Relaxed structures from a DFT study of F on O's site in amorphous In-Ga-Zn oxide (In:Ga:Zn = 2:1:2)

They can include metastable forms and reference structures, such as a clean host or a free molecule. Learned potentials proposed many of the starting structures, and made any amorphous part.

A periodic cell (FGa14In28O90Zn28, charge +1), relaxed in r2SCAN:
161
Lattice="12.712 0 0 0 12.712 0 0 0 12.712" pbc="T T T"
O 2.56 2.571 0.037
In 6.526 3.493 0.042
Ga 1.853 4.31 0.001
O 7.949 7.66 0.324
In 0.485 11.88 0.326
In 8.86 5.823 0.367
O 8.025 2.133 0.577
O 10.176 0.368 0.718
Zn 11.976 3.808 0.725
O 0.382 5.574 0.685
Zn 3.647 6.371 0.817
F 10.066 3.818 0.88
In 1.262 8.809 0.935
O 7.315 11.807 0.989
O 5.231 2.074 1.055
O 9.791 9.913 1.084
Zn 6.146 8.327 1.199
O 5.433 6.504 1.367
Zn 3.738 11.161 1.437
O 2.76 4.767 1.635
O 10.393 6.654 1.614
Ga 10.708 8.474 1.645
O 0.074 0.644 1.722
O 7.423 4.612 1.74
Zn 6.324 0.555 1.796
O 1.819 10.8 1.77
Zn 3.759 3.086 1.972
O 4.529 9.467 2.012
Zn 8.286 10.538 2.153
In 8.663 2.984 2.447
O 12.602 3.458 2.536
O 1.822 7.424 2.51
O 12.291 9.098 2.505
In 10.985 0.111 2.615
Ga 0.942 1.923 2.761
In 1.069 5.337 2.801
Ga 6.094 5.61 2.81
O 6.991 9.287 2.817
O 4.884 12.117 2.756
O 2.712 1.768 2.887
O 7.2 1.637 3.319
O 5.098 4.018 3.337
O 9.478 11.582 3.302
In 3.515 8.341 3.442
Ga 5.689 10.539 3.482
Zn 10.456 6.306 3.587
O 9.877 8.457 3.64
Zn 1.357 10.772 3.631
O 9.946 1.617 3.672
O 9.682 4.413 3.672
Ga 0.321 8.037 3.83
Zn 3.627 0.406 3.95
O 12.378 6.348 3.956
O 4.636 6.702 4.023
O 7.263 6.343 4.122
Zn 8.015 8.238 4.11
O 12.216 11.611 4.112
Ga 5.9 2.599 4.274
O 2.055 4.523 4.45
O 0.199 1.707 4.492
In 10.658 10.196 4.543
In 8.361 0.212 4.583
In 11.12 3.126 4.586
Zn 3.829 5.009 4.627
O 1.749 9.027 4.559
O 4.571 9.686 4.689
O 6.884 11.419 4.67
O 2.209 12.092 4.801
O 4.792 1.431 5.095
Ga 0.574 0.056 5.224
In 8.35 4.968 5.383
O 6.82 3.52 5.546
O 12.041 8.73 5.569
Zn 1.448 3.327 5.674
O 10.095 6.219 5.74
In 5.82 7.096 5.771
O 9.546 11.349 5.93
O 7.349 8.641 5.976
O 12.255 3.67 6.237
O 9.56 3.428 6.265
O 4.534 5.35 6.406
Zn 1.147 8.701 6.444
Zn 5.704 0.627 6.593
O 7.685 0.667 6.55
Ga 10.971 7.607 6.573
In 4.008 10.101 6.589
In 7.47 10.729 6.579
O 12.595 12.69 6.902
O 1.76 2.196 7.134
O 7.306 5.91 7.057
O 4.639 8.16 7.13
Zn 10.587 12.361 7.124
In 5.825 3.98 7.323
O 2.096 10.144 7.33
O 5.455 11.447 7.275
Zn 8.652 2.136 7.439
In 10.738 4.731 7.409
O 9.764 8.669 7.433
O 1.676 7.309 7.637
Zn 8.069 7.665 7.593
In 12.469 2.132 7.832
O 4.884 2.072 7.891
In 3.695 6.517 8.028
O 11.563 6.625 8.042
O 10.43 1.387 8.073
Ga 3.1 1.638 8.233
O 8.163 10.563 8.545
In 0.974 11.675 8.455
O 2.902 12.554 8.487
O 7.377 3.101 8.629
In 0.678 5.769 8.745
O 2.565 4.898 8.783
Ga 9.9 9.89 8.817
O 10.947 11.387 8.775
O 12.182 3.965 8.937
O 5.42 5.146 9.124
Zn 2.194 8.985 9.052
Zn 4.602 11.728 9.107
O 9.61 5.019 9.159
O 0.184 0.829 9.533
Zn 6.188 1.855 9.525
O 0.512 9.895 9.457
In 7.554 5.133 9.554
O 8.07 7.297 9.571
Zn 10.22 6.922 9.757
O 3.4 7.621 9.816
Zn 7.622 11.847 9.869
O 5.952 0.038 10.037
In 10.861 0.409 10.007
O 2.942 2.236 10.003
O 3.666 10.259 9.973
In 3.925 4.114 10.19
O 10.529 8.878 10.261
Zn 10.863 4.069 10.472
O 0.402 6.667 10.626
O 8.963 0.244 10.922
Ga 12.178 9.674 11.008
In 1.162 1.899 11.067
O 5.357 2.77 11.117
Zn 2.214 6.851 11.109
O 10.666 2.285 11.17
In 7.666 8.48 11.209
Zn 4.193 8.745 11.177
O 7.939 10.508 11.296
Zn 2.733 11.199 11.286
O 10.531 5.811 11.543
O 7.66 4.81 11.621
O 11.535 11.407 11.632
O 3.142 5.239 11.748
O 1.899 0.126 11.842
O 0.295 3.594 11.814
O 1.153 10.145 12.001
In 4.073 1.275 12.098
O 5.799 9.1 12.05
Ga 12.085 6.559 12.175
Ga 9.389 1.576 12.259
Zn 6.176 11.045 12.325
In 9.486 11.365 12.398
O 4.377 11.914 12.436
O 2.889 7.922 12.61
O 12.033 8.363 12.622

A periodic cell (FGa14In28O90Zn28, charge +1), relaxed in HSE06:
161
Lattice="12.712 0 0 0 12.712 0 0 0 12.712" pbc="T T T"
O 2.561 2.577 0.027
In 6.549 3.468 0.04
O 7.917 7.628 0.303
In 0.511 11.874 0.321
In 8.863 5.825 0.361
O 8.058 2.135 0.574
O 10.168 0.303 0.712
Zn 11.973 3.829 0.708
O 0.385 5.58 0.663
Zn 3.645 6.371 0.81
F 10.069 3.841 0.902
In 1.262 8.803 0.912
O 7.257 11.828 1.015
O 5.235 2.102 1.078
O 9.763 9.889 1.08
Zn 6.134 8.332 1.206
O 5.414 6.518 1.41
Zn 3.731 11.155 1.452
O 2.754 4.77 1.623
O 10.342 6.668 1.649
O 0.058 0.604 1.734
O 7.414 4.598 1.738
Zn 6.279 0.556 1.841
Ga 10.633 8.479 1.765
O 1.807 10.786 1.767
Zn 3.75 3.105 2.006
O 4.518 9.465 2.027
Zn 8.269 10.583 2.129
In 8.652 2.979 2.443
O 12.638 3.461 2.494
O 1.828 7.432 2.496
O 12.279 9.075 2.478
In 10.966 0.094 2.61
Ga 0.92 1.912 2.741
In 1.078 5.332 2.788
Ga 6.1 5.598 2.814
O 6.989 9.309 2.814
O 4.857 12.112 2.784
O 2.688 1.772 2.881
O 7.197 1.652 3.336
O 9.469 11.581 3.319
O 5.098 4.029 3.365
In 3.511 8.339 3.448
Ga 5.677 10.537 3.491
Zn 10.475 6.233 3.589
Zn 1.343 10.772 3.628
O 9.933 1.597 3.663
O 9.666 4.37 3.691
O 9.863 8.499 3.658
Ga 0.322 8.035 3.802
O 12.391 6.348 3.929
Zn 3.606 0.425 3.965
O 7.26 6.337 4.123
O 4.626 6.724 4.065
Zn 7.991 8.246 4.106
O 12.189 11.605 4.115
Ga 5.905 2.613 4.296
O 2.055 4.536 4.447
O 0.162 1.708 4.473
O 1.735 9.021 4.542
In 8.344 0.203 4.58
In 11.064 3.081 4.628
In 10.646 10.21 4.575
Zn 3.823 5.03 4.656
O 4.545 9.699 4.688
O 6.879 11.415 4.681
O 2.169 12.115 4.778
O 4.799 1.436 5.094
Ga 0.542 0.061 5.21
In 8.342 4.977 5.395
Zn 1.406 3.323 5.638
O 6.815 3.538 5.566
O 12.032 8.727 5.561
O 10.096 6.207 5.715
In 5.827 7.081 5.784
O 9.539 11.344 5.946
O 7.339 8.643 5.98
O 12.226 3.647 6.232
O 9.547 3.445 6.284
O 4.542 5.35 6.436
Zn 1.151 8.713 6.431
O 7.694 0.681 6.532
Zn 5.712 0.623 6.587
Ga 10.969 7.593 6.553
In 4.042 10.073 6.599
In 7.471 10.717 6.578
O 12.603 12.684 6.901
O 1.754 2.215 7.123
O 7.306 5.922 7.051
O 4.662 8.15 7.139
Zn 10.594 12.358 7.135
In 5.834 3.988 7.346
O 2.127 10.149 7.312
O 5.462 11.437 7.265
Zn 8.646 2.14 7.448
In 10.736 4.729 7.417
O 9.772 8.639 7.441
O 1.682 7.309 7.616
Zn 8.057 7.675 7.612
In 12.479 2.139 7.835
O 4.887 2.082 7.888
In 3.685 6.531 8.022
O 11.578 6.602 8.003
O 10.445 1.398 8.064
Ga 3.099 1.665 8.217
In 1.013 11.693 8.431
O 8.16 10.525 8.535
O 2.912 12.583 8.484
O 7.378 3.104 8.645
In 0.686 5.769 8.717
O 2.578 4.928 8.797
Ga 9.907 9.878 8.809
O 10.915 11.396 8.789
O 12.182 3.969 8.919
Zn 2.216 9.012 9.041
O 5.444 5.125 9.149
Zn 4.617 11.743 9.096
O 9.612 5.032 9.162
O 0.54 9.936 9.444
O 0.189 0.84 9.525
Zn 6.169 1.857 9.536
In 7.564 5.124 9.579
O 8.056 7.293 9.595
Zn 10.219 6.929 9.763
O 3.41 7.639 9.799
Zn 7.651 11.818 9.873
O 5.992 0.023 10.013
In 10.874 0.429 9.986
O 2.93 2.275 9.973
O 3.678 10.283 9.973
In 3.932 4.118 10.191
O 10.566 8.878 10.237
Zn 10.87 4.064 10.472
O 0.429 6.633 10.593
O 9.006 0.202 10.919
In 1.183 1.909 11.049
Ga 12.226 9.666 10.997
O 5.344 2.755 11.14
Zn 2.241 6.834 11.084
O 10.649 2.273 11.171
In 7.635 8.478 11.215
Zn 4.18 8.762 11.179
O 7.967 10.489 11.313
Zn 2.751 11.231 11.286
O 7.667 4.795 11.633
O 10.546 5.816 11.554
O 11.582 11.386 11.636
O 3.15 5.227 11.745
O 1.891 0.15 11.842
O 0.305 3.581 11.807
O 5.794 9.121 12.049
O 1.202 10.163 11.995
Ga 12.115 6.572 12.138
In 4.071 1.294 12.154
Ga 9.397 1.52 12.263
Zn 6.179 11.062 12.331
In 9.568 11.299 12.349
O 4.368 11.946 12.453
O 2.887 7.915 12.594
O 12.107 8.368 12.551
Ga 1.851 4.311 12.706

A periodic cell (FGa14In28O90Zn28, charge -1), relaxed in r2SCAN:
161
Lattice="12.712 0 0 0 12.712 0 0 0 12.712" pbc="T T T"
O 2.597 2.613 0.03
Ga 1.879 4.344 0.007
In 6.533 3.528 0.052
O 7.957 7.691 0.292
In 8.876 5.865 0.356
In 0.359 11.862 0.426
O 10.216 0.35 0.523
O 8.033 2.152 0.452
Zn 11.997 3.824 0.636
O 0.414 5.626 0.641
F 10.093 3.976 0.778
Zn 3.692 6.405 0.798
In 1.229 8.798 0.939
O 7.323 11.843 1.002
O 5.274 2.096 1.098
O 9.779 9.894 1.067
Zn 6.197 8.349 1.205
O 5.483 6.51 1.363
Zn 3.723 11.163 1.46
O 2.833 4.799 1.62
O 10.301 6.667 1.744
O 7.474 4.587 1.756
Ga 10.595 8.487 1.839
O 1.838 10.763 1.829
O 12.658 0.534 1.884
Zn 6.36 0.572 1.851
Zn 3.761 3.092 2.004
O 4.568 9.464 1.998
Zn 8.352 10.639 2.187
In 8.785 2.941 2.341
O 0.135 3.435 2.298
In 10.645 0.71 2.541
O 1.847 7.412 2.492
O 12.297 9.029 2.471
Ga 0.973 1.849 2.713
O 2.755 1.644 2.761
In 1.122 5.313 2.781
Ga 6.127 5.596 2.808
O 7.053 9.331 2.805
O 4.916 12.108 2.753
O 5.137 4.004 3.344
O 9.545 11.757 3.254
O 7.315 1.62 3.37
In 3.538 8.316 3.405
Ga 5.72 10.534 3.468
Zn 10.542 6.073 3.607
O 9.87 8.643 3.669
Zn 1.45 10.741 3.709
O 9.698 4.261 3.775
Ga 0.328 8.031 3.843
O 12.432 6.316 3.942
Zn 3.666 0.401 3.954
O 4.649 6.674 4.007
O 7.282 6.364 4.11
Zn 8.046 8.266 4.132
Ga 5.97 2.585 4.266
O 12.429 11.455 4.305
O 2.096 4.475 4.425
O 0.376 1.744 4.499
In 10.701 10.366 4.519
Zn 3.851 4.983 4.646
O 1.81 8.953 4.585
In 8.381 0.154 4.749
O 4.612 9.645 4.661
O 6.86 11.42 4.704
In 10.892 2.843 4.841
O 2.335 12.069 4.9
O 4.835 1.437 5.085
Ga 0.644 0.058 5.233
O 10.299 0.925 5.163
In 8.319 4.992 5.401
O 12.072 8.695 5.54
Zn 1.353 3.259 5.58
O 6.808 3.528 5.57
O 10.082 6.23 5.658
In 5.792 7.124 5.761
O 7.328 8.621 5.98
O 9.467 11.159 6.012
O 12.192 3.633 6.249
O 9.443 3.507 6.422
O 4.538 5.365 6.419
Ga 10.96 7.604 6.502
Zn 1.128 8.669 6.457
In 3.921 10.143 6.498
Zn 5.665 0.621 6.629
In 7.413 10.689 6.617
O 7.616 0.605 6.727
O 12.679 0.09 6.924
Zn 10.599 12.536 6.896
O 7.274 5.926 7.068
O 4.595 8.2 7.098
O 1.779 2.343 7.196
In 5.817 3.982 7.342
O 2.054 10.137 7.336
O 5.384 11.421 7.275
In 10.742 4.754 7.431
Zn 8.641 2.095 7.524
O 9.763 8.579 7.464
O 1.709 7.305 7.649
Zn 8.036 7.673 7.611
O 4.865 2.084 7.911
In 12.496 2.155 7.874
In 3.724 6.54 8.049
O 11.601 6.625 7.962
O 10.448 1.456 8.132
Ga 3.077 1.649 8.246
In 0.919 11.671 8.441
O 2.864 12.562 8.465
O 8.126 10.47 8.577
O 10.974 11.426 8.585
O 7.355 3.115 8.683
In 0.697 5.761 8.707
Ga 9.931 9.936 8.707
O 2.594 4.928 8.825
O 12.18 4.005 8.946
O 5.41 5.154 9.138
Zn 2.21 9.009 9.059
Zn 4.545 11.728 9.104
O 9.605 5.103 9.171
Zn 6.173 1.84 9.54
O 0.52 9.892 9.48
O 0.204 0.823 9.566
In 7.541 5.154 9.562
O 8.003 7.312 9.574
Zn 10.2 6.993 9.722
O 3.45 7.674 9.816
Zn 7.597 11.833 9.823
In 10.874 0.369 9.94
O 5.924 0.019 10.024
O 2.955 2.206 10.034
O 3.592 10.319 10.041
In 3.927 4.094 10.205
O 10.508 8.926 10.196
Zn 10.847 4.109 10.465
O 0.451 6.685 10.565
O 8.954 0.233 10.794
Ga 12.175 9.652 11.008
In 1.168 1.891 11.103
O 10.676 2.316 11.122
O 5.364 2.773 11.142
Zn 2.258 6.852 11.074
In 7.636 8.521 11.182
Zn 4.154 8.817 11.226
O 7.895 10.544 11.311
Zn 2.653 11.269 11.344
O 10.545 5.875 11.528
O 7.637 4.869 11.629
O 11.511 11.384 11.551
O 0.353 3.647 11.745
O 3.184 5.265 11.75
O 1.811 0.15 11.994
Ga 9.359 1.557 12.118
Ga 12.136 6.586 12.103
O 5.789 9.131 12.063
O 1.12 10.202 12.062
In 4.095 1.296 12.161
In 9.504 11.322 12.346
Zn 6.169 11.079 12.355
O 12.07 8.372 12.529
O 4.362 11.942 12.462
O 2.881 7.94 12.602

A periodic cell (FGa14In28O90Zn28, charge -1), relaxed in HSE06:
161
Lattice="12.712 0 0 0 12.712 0 0 0 12.712" pbc="T T T"
O 2.6 2.612 0.005
In 6.554 3.506 0.05
Ga 1.876 4.335 0.002
O 7.92 7.661 0.277
O 8.055 2.152 0.435
In 8.874 5.867 0.354
In 0.396 11.859 0.421
O 10.179 0.279 0.511
Zn 11.992 3.838 0.619
O 0.422 5.626 0.615
F 10.093 3.996 0.793
Zn 3.683 6.406 0.802
In 1.236 8.794 0.927
O 7.253 11.854 1.039
O 5.277 2.121 1.124
O 9.754 9.867 1.062
Zn 6.179 8.354 1.222
O 5.461 6.521 1.413
Zn 3.716 11.158 1.482
O 2.828 4.794 1.609
O 7.467 4.567 1.755
O 10.247 6.678 1.771
O 1.819 10.759 1.827
O 12.637 0.529 1.859
Zn 6.318 0.573 1.905
Ga 10.555 8.488 1.895
Zn 3.759 3.111 2.043
O 4.55 9.461 2.022
Zn 8.336 10.67 2.159
In 8.786 2.921 2.334
O 0.166 3.448 2.258
O 12.285 8.995 2.442
In 10.618 0.699 2.497
O 1.863 7.414 2.476
Ga 0.945 1.848 2.691
O 2.728 1.663 2.759
In 1.134 5.316 2.766
Ga 6.138 5.579 2.812
O 7.042 9.351 2.812
O 4.882 12.106 2.789
O 9.53 11.769 3.261
O 7.311 1.634 3.39
O 5.138 4.015 3.375
In 3.532 8.315 3.424
Ga 5.707 10.539 3.487
Zn 10.551 6.016 3.599
O 9.848 8.681 3.693
Zn 1.43 10.746 3.714
O 9.686 4.219 3.789
Ga 0.313 8.028 3.827
O 12.436 6.309 3.905
Zn 3.636 0.43 3.97
O 7.276 6.353 4.116
O 4.636 6.696 4.059
Zn 8.02 8.276 4.135
Ga 5.977 2.599 4.292
O 12.392 11.447 4.3
O 2.092 4.489 4.421
O 0.314 1.758 4.468
In 10.672 10.387 4.527
O 1.79 8.948 4.56
Zn 3.842 5.003 4.677
O 4.579 9.668 4.671
O 6.859 11.421 4.719
In 8.372 0.156 4.752
In 10.856 2.823 4.872
O 2.266 12.121 4.857
O 4.841 1.443 5.086
Ga 0.584 0.076 5.205
O 10.27 0.922 5.192
In 8.322 4.996 5.411
Zn 1.315 3.263 5.547
O 12.073 8.678 5.53
O 6.81 3.544 5.591
O 10.077 6.224 5.632
In 5.811 7.091 5.779
O 7.316 8.622 5.989
O 9.459 11.15 6.024
O 12.17 3.618 6.248
O 9.437 3.528 6.444
Zn 1.141 8.679 6.44
O 4.546 5.354 6.451
Ga 10.96 7.588 6.481
In 3.989 10.087 6.546
Zn 5.674 0.615 6.625
In 7.423 10.681 6.616
O 7.623 0.615 6.721
O 12.679 0.09 6.918
Zn 10.587 12.54 6.912
O 7.279 5.934 7.067
O 4.645 8.17 7.127
O 1.774 2.352 7.17
O 2.101 10.141 7.311
O 5.407 11.408 7.281
In 5.833 3.984 7.365
In 10.745 4.75 7.443
Zn 8.641 2.102 7.533
O 9.779 8.544 7.48
O 1.727 7.31 7.634
Zn 8.029 7.684 7.631
O 4.875 2.092 7.907
In 12.505 2.161 7.87
O 11.629 6.596 7.911
O 10.463 1.475 8.136
In 3.726 6.54 8.055
Ga 3.08 1.68 8.22
In 0.975 11.697 8.402
O 2.888 12.594 8.454
O 8.127 10.433 8.569
O 10.942 11.435 8.591
O 7.358 3.119 8.704
In 0.709 5.764 8.682
Ga 9.938 9.926 8.697
O 2.604 4.951 8.838
O 12.187 4.008 8.934
Zn 2.23 9.025 9.043
Zn 4.564 11.748 9.104
O 5.428 5.136 9.161
O 9.61 5.12 9.177
O 0.217 0.833 9.55
O 0.558 9.946 9.457
Zn 6.155 1.843 9.555
In 7.553 5.148 9.585
O 7.994 7.311 9.602
Zn 10.189 7.005 9.743
O 3.458 7.685 9.806
Zn 7.623 11.803 9.825
In 10.897 0.382 9.921
O 5.963 0.008 10.014
O 2.944 2.248 9.993
O 3.61 10.337 10.035
In 3.932 4.096 10.212
O 10.554 8.935 10.178
Zn 10.856 4.097 10.46
O 0.473 6.663 10.534
O 8.997 0.187 10.776
Ga 12.23 9.661 10.983
In 1.194 1.898 11.077
O 10.658 2.299 11.125
Zn 2.28 6.834 11.057
O 5.351 2.758 11.166
In 7.591 8.514 11.196
Zn 4.14 8.828 11.227
O 7.916 10.521 11.329
Zn 2.67 11.291 11.339
O 10.558 5.88 11.537
O 7.635 4.864 11.641
O 11.564 11.375 11.552
O 0.359 3.626 11.742
O 3.187 5.25 11.75
O 1.802 0.166 11.978
Ga 9.356 1.499 12.11
Ga 12.163 6.59 12.068
O 5.776 9.15 12.07
O 1.162 10.209 12.059
In 4.102 1.31 12.222
In 9.582 11.244 12.29
Zn 6.169 11.094 12.363
O 12.136 8.374 12.47
O 4.348 11.968 12.48
O 2.88 7.933 12.589
